Relaxed crystal structures

Sc7Cl10 (C2/m), relaxed in r2SCAN:
{"group": "C2/m", "cell": {"a": 19.073, "b": 3.548, "c": 12.347, "beta": 90.42}, "sites": [["Sc", "2a", 0, 0, 0], ["Sc", "4i", 0.3305, 0, 0.2456], ["Sc", "4i", 0.8147, 0, 0.4679], ["Sc", "4i", 0.691, 0, 0.2982], ["Cl", "4i", 0.4112, 0, 0.4], ["Cl", "4i", 0.8973, 0, 0.6399], ["Cl", "4i", 0.2163, 0, 0.1467], ["Cl", "4i", 0.8896, 0, 0.1199], ["Cl", "4i", 0.5534, 0, 0.118]]}

Sc5Cl8 (C2/m), relaxed in r2SCAN:
{"group": "C2/m", "cell": {"a": 18.677, "b": 3.56, "c": 13.336, "beta": 133.91}, "sites": [["Sc", "2a", 0, 0, 0], ["Sc", "4i", 0.5145, 0, 0.3487], ["Sc", "4i", 0.1165, 0, 0.6236], ["Cl", "4i", 0.669, 0, 0.8085], ["Cl", "4i", 0.6916, 0, 0.574], ["Cl", "4i", 0.0285, 0, 0.2205], ["Cl", "4i", 0.3692, 0, 0.893]]}

Sc9Cl11 (Amm2), relaxed in r2SCAN:
{"group": "Amm2", "cell": {"a": 3.544, "b": 17.392, "c": 17.612}, "sites": [["Sc", "2a", 0, 0, -0.051], ["Sc", "2a", 0, 0, 0.7731], ["Sc", "4e", 0.5, 0.1271, 0.8816], ["Sc", "4e", 0.5, 0.1077, 0.0606], ["Sc", "4d", 0, 0.2425, -0.0101], ["Sc", "2b", 0.5, 0, 0.5], ["Cl", "2a", 0, 0, 0.1107], ["Cl", "4d", 0, 0.1954, 0.1262], ["Cl", "4d", 0, 0.2385, 0.8497], ["Cl", "4e", 0.5, 0.1021, 0.736], ["Cl", "4e", 0.5, 0.3507, 0.007], ["Cl", "2a", 0, 0, 0.6014], ["Cl", "2a", 0, 0, 0.3999]]}

Y2Sc5Cl10 (C2/m), relaxed in r2SCAN:
{"group": "C2/m", "cell": {"a": 19.691, "b": 3.622, "c": 12.613, "beta": 83.31}, "sites": [["Sc", "2a", 0, 0, 0], ["Y", "4i", 0.3567, 0, 0.2375], ["Sc", "4i", 0.8111, 0, 0.4691], ["Sc", "4i", 0.7043, 0, 0.3057], ["Cl", "4i", 0.9262, 0, 0.3499], ["Cl", "4i", 0.8853, 0, 0.6281], ["Cl", "4i", 0.2314, 0, 0.1607], ["Cl", "4i", 0.8739, 0, 0.0657], ["Cl", "4i", 0.5132, 0, 0.1382]]}

Y2Sc5Cl10 (Cm), relaxed in r2SCAN:
{"group": "Cm", "cell": {"a": 19.256, "b": 3.589, "c": 13.058, "beta": 81.69}, "sites": [["Sc", "2a", 0, 0, 0], ["Y", "2a", 0.3568, 0, 0.2312], ["Y", "2a", 0.6476, 0, 0.7688], ["Sc", "2a", 0.8253, 0, 0.4643], ["Sc", "2a", 0.1959, 0, 0.5409], ["Sc", "2a", 0.7064, 0, 0.3247], ["Sc", "2a", 0.3046, 0, 0.6907], ["Cl", "2a", 0.4237, 0, 0.3924], ["Cl", "2a", 0.0774, 0, 0.6611], ["Cl", "2a", 0.8964, 0, 0.6244], ["Cl", "2a", 0.1143, 0, 0.3971], ["Cl", "2a", 0.2252, 0, 0.1787], ["Cl", "2a", 0.7768, 0, 0.8333], ["Cl", "2a", 0.8706, 0, 0.0606], ["Cl", "2a", 0.1302, 0, 0.9383], ["Cl", "2a", 0.509, 0, 0.1387], ["Cl", "2a", 0.4892, 0, 0.866]]}

Sc7Cl10 (Cm), relaxed in r2SCAN:
{"group": "Cm", "cell": {"a": 19.212, "b": 3.523, "c": 12.425, "beta": 88.17}, "sites": [["Sc", "2a", 0, 0, 0], ["Sc", "2a", 0.3504, 0, 0.2557], ["Sc", "2a", 0.8167, 0, 0.4754], ["Sc", "2a", 0.7031, 0, 0.3072], ["Sc", "2a", 0.1908, 0, 0.5413], ["Sc", "2a", 0.3142, 0, 0.702], ["Sc", "2a", 0.6756, 0, 0.7624], ["Cl", "2a", 0.9277, 0, 0.355], ["Cl", "2a", 0.903, 0, 0.6333], ["Cl", "2a", 0.2321, 0, 0.1619], ["Cl", "2a", 0.8818, 0, 0.0995], ["Cl", "2a", 0.5945, 0, 0.6142], ["Cl", "2a", 0.1135, 0, 0.3684], ["Cl", "2a", 0.7896, 0, 0.8537], ["Cl", "2a", 0.1186, 0, 0.8944], ["Cl", "2a", 0.545, 0, 0.1233], ["Cl", "2a", 0.4572, 0, 0.8748]]}

Lu2Sc7Cl11 (Amm2), relaxed in r2SCAN:
{"group": "Amm2", "cell": {"a": 3.582, "b": 17.548, "c": 17.362}, "sites": [["Sc", "2a", 0, 0, -0.051], ["Sc", "2a", 0, 0, 0.7713], ["Sc", "4e", 0.5, 0.1266, 0.8815], ["Lu", "4e", 0.5, 0.1097, 0.0654], ["Sc", "4d", 0, 0.2451, -0.0127], ["Sc", "2b", 0.5, 0, 0.495], ["Cl", "2a", 0, 0, 0.1232], ["Cl", "4d", 0, 0.2038, 0.1298], ["Cl", "4d", 0, 0.236, 0.8459], ["Cl", "4e", 0.5, 0.1006, 0.7338], ["Cl", "4e", 0.5, 0.3522, 0.0019], ["Cl", "2a", 0, 0, 0.5972], ["Cl", "2a", 0, 0, 0.3939]]}

Sc7Zr2Cl11 (Amm2), relaxed in r2SCAN:
{"group": "Amm2", "cell": {"a": 3.518, "b": 17.351, "c": 17.851}, "sites": [["Sc", "2a", 0, 0, -0.051], ["Sc", "2a", 0, 0, 0.7752], ["Sc", "4e", 0.5, 0.1266, 0.8798], ["Zr", "4e", 0.5, 0.1035, 0.0583], ["Sc", "4d", 0, 0.2413, -0.0065], ["Sc", "2b", 0.5, 0, 0.5036], ["Cl", "2a", 0, 0, 0.1149], ["Cl", "4d", 0, 0.1937, 0.1269], ["Cl", "4d", 0, 0.2399, 0.8546], ["Cl", "4e", 0.5, 0.1029, 0.7372], ["Cl", "4e", 0.5, 0.3501, 0.0108], ["Cl", "2a", 0, 0, 0.6039], ["Cl", "2a", 0, 0, 0.4046]]}
